Relaxed crystal structures

LiC6O5N2H5 (P21/m), relaxed in r2SCAN+D4:
{"group": "P2_1/m", "cell": {"a": 3.46, "b": 12.063, "c": 8.424, "beta": 100.14}, "sites": [["Li", "2e", 0.1339, 0.25, -0.0012], ["C", "4f", 0.1968, 0.0529, 0.7871], ["C", "4f", 0.2556, 0.1553, 0.6921], ["C", "4f", 0.3478, 0.1554, 0.5376], ["O", "2e", 0.6908, 0.25, 0.1194], ["O", "4f", 0.0911, 0.0762, 0.923], ["O", "4f", 0.2461, 0.5397, 0.733], ["N", "2e", 0.21, 0.25, 0.7662], ["N", "2e", 0.3938, 0.25, 0.4611], ["H", "2a", 0, 0, 0], ["H", "4f", 0.282, 0.6846, 0.811], ["H", "4f", 0.3843, 0.0797, 0.4734]]}

Li2C2N8·2H2O (P-1), relaxed in r2SCAN+D4:
{"group": "P-1", "cell": {"a": 3.346, "b": 7.325, "c": 7.424, "alpha": 83.01, "beta": 86.99, "gamma": 80.5}, "sites": [["Li", "2i", 0.0653, 0.1331, 0.2811], ["C", "2i", 0.0458, 0.5782, 0.4378], ["O", "2i", 0.4572, 0.7716, 0.84], ["N", "2i", -0.0008, 0.7539, 0.4775], ["N", "2i", 0.1156, 0.8512, 0.3259], ["N", "2i", 0.1896, 0.5661, 0.2675], ["N", "2i", 0.2292, 0.7393, 0.2016], ["H", "2i", 0.3983, 0.7686, 0.9725], ["H", "2i", 0.4373, 0.3589, 0.1814]]}

LiC5O4NH8 (P1), relaxed in r2SCAN+D4:
{"group": "P1", "cell": {"a": 5.278, "b": 7.805, "c": 7.856, "alpha": 90.2, "beta": 106.5, "gamma": 95.89}, "sites": [["Li", "1a", 0.0015, 0.0011, -0.003], ["Li", "1a", 0.2017, 0.5222, 0.4418], ["C", "1a", 0.1134, 0.8766, 0.3643], ["C", "1a", 0.1825, 0.3557, 0.0864], ["C", "1a", 0.3337, 0.669, 0.9102], ["C", "1a", 0.4161, 0.8573, 0.8876], ["C", "1a", 0.4642, 0.3943, 0.0698], ["C", "1a", 0.5356, 0.587, 0.0569], ["C", "1a", 0.6827, 0.1865, 0.5184], ["C", "1a", 0.6991, 0.3806, 0.546], ["C", "1a", 0.8695, 0.9315, 0.4111], ["C", "1a", 0.9153, 0.1226, 0.4676], ["O", "1a", 0.023, 0.25, 0.9739], ["O", "1a", 0.129, 0.4327, 0.2084], ["O", "1a", 0.1641, 0.9414, 0.2313], ["O", "1a", 0.2346, 0.9585, 0.8545], ["O", "1a", 0.2494, 0.7744, 0.4668], ["O", "1a", 0.5136, 0.4383, 0.5937], ["O", "1a", 0.6532, 0.9052, 0.8984], ["O", "1a", 0.888, 0.4759, 0.5166], ["N", "1a", 0.5006, 0.2952, 0.9184], ["N", "1a", 0.8104, 0.8223, 0.5532], ["H", "1a", 0.0964, 0.1455, 0.5783], ["H", "1a", 0.1393, 0.6571, 0.9346], ["H", "1a", 0.3088, 0.6053, 0.7813], ["H", "1a", 0.3882, 0.1751, 0.8966], ["H", "1a", 0.4548, 0.3582, 0.7998], ["H", "1a", 0.4963, 0.1491, 0.4148], ["H", "1a", 0.545, 0.6463, 0.1848], ["H", "1a", 0.6023, 0.3512, 0.1894], ["H", "1a", 0.6562, 0.1275, 0.6393], ["H", "1a", 0.6129, 0.8209, 0.5491], ["H", "1a", 0.7012, 0.2749, 0.9448], ["H", "1a", 0.7337, 0.6093, 0.039], ["H", "1a", 0.6964, 0.9102, 0.2945], ["H", "1a", 0.8428, 0.694, 0.5369], ["H", "1a", 0.9343, 0.8663, 0.6757], ["H", "1a", 0.9521, 0.1946, 0.3568]]}

Li2C2H2N10·3H2O (P-1), relaxed in r2SCAN+D4:
{"group": "P-1", "cell": {"a": 6.719, "b": 7.681, "c": 9.941, "alpha": 83.36, "beta": 75.32, "gamma": 66.42}, "sites": [["Li", "2i", 0.0115, 0.3605, 0.4275], ["Li", "2i", 0.0688, 0.8636, 0.1657], ["C", "2i", 0.2969, 0.1496, 0.112], ["C", "2i", 0.3188, 0.9461, 0.44], ["O", "2i", 0.1379, 0.5664, 0.7205], ["O", "2i", 0.2202, 0.4873, 0.4187], ["O", "2i", 0.3179, 0.6138, 0.1442], ["N", "2i", 0.1233, 0.1642, 0.9578], ["N", "2i", 0.1382, 0.0451, 0.642], ["N", "2i", 0.1587, 0.0982, 0.5077], ["N", "2i", 0.1789, 0.0675, 0.0735], ["N", "2i", 0.2027, 0.2959, 0.9296], ["N", "2i", 0.2781, 0.8702, 0.6531], ["N", "2i", 0.3165, 0.2917, 0.0246], ["N", "2i", 0.3781, 0.1061, 0.2292], ["N", "2i", 0.3899, 0.9337, 0.297], ["N", "2i", 0.397, 0.8028, 0.5262], ["H", "2i", 0.1523, 0.4768, 0.7997], ["H", "2i", 0.1965, 0.6587, 0.733], ["H", "2i", 0.2728, 0.5387, 0.329], ["H", "2i", 0.3095, 0.5117, 0.0976], ["H", "2i", 0.3548, 0.3992, 0.4501], ["H", "2i", 0.4432, 0.6419, 0.0863], ["H", "2i", 0.5042, 0.1464, 0.2325], ["H", "2i", 0.4602, 0.1748, 0.7346]]}

Li2C2O2N8·4H2O (P-1), relaxed in r2SCAN+D4:
{"group": "P-1", "cell": {"a": 5.194, "b": 6.365, "c": 8.216, "alpha": 106.49, "beta": 98.9, "gamma": 111.83}, "sites": [["Li", "2i", 0.1636, 0.3601, 0.4068], ["C", "2i", 0.0708, 0.924, 0.0031], ["O", "2i", 0.1857, 0.7272, 0.4971], ["O", "2i", 0.2342, 0.0377, 0.3175], ["O", "2i", 0.435, 0.4464, 0.6593], ["N", "2i", 0.0986, 0.7694, 0.8669], ["N", "2i", 0.2088, 0.9187, 0.1543], ["N", "2i", 0.2557, 0.6753, 0.9373], ["N", "2i", 0.3257, 0.7632, 0.1107], ["H", "2i", 0.1741, 0.8273, 0.4278], ["H", "2i", 0.3745, 0.5245, 0.7572], ["H", "2i", 0.3872, 0.8136, 0.5725], ["H", "2i", 0.5009, 0.6569, 0.2957]]}

Hg2O(NO3) (P21/c), relaxed in r2SCAN+D4:
{"group": "P2_1/c", "cell": {"a": 5.556, "b": 6.662, "c": 11.503, "beta": 100.03}, "sites": [["Hg", "4e", 0.0011, 0.188, 0.2597], ["Hg", "4e", 0.3243, 0.5157, 0.5564], ["N", "4e", 0.4514, 0.0242, 0.6374], ["O", "4e", 0.016, 0.551, 0.6465], ["O", "4e", 0.2451, 0.1017, 0.605], ["O", "4e", 0.3631, 0.5928, 0.8949], ["O", "4e", 0.4702, 0.6283, 0.2045]]}
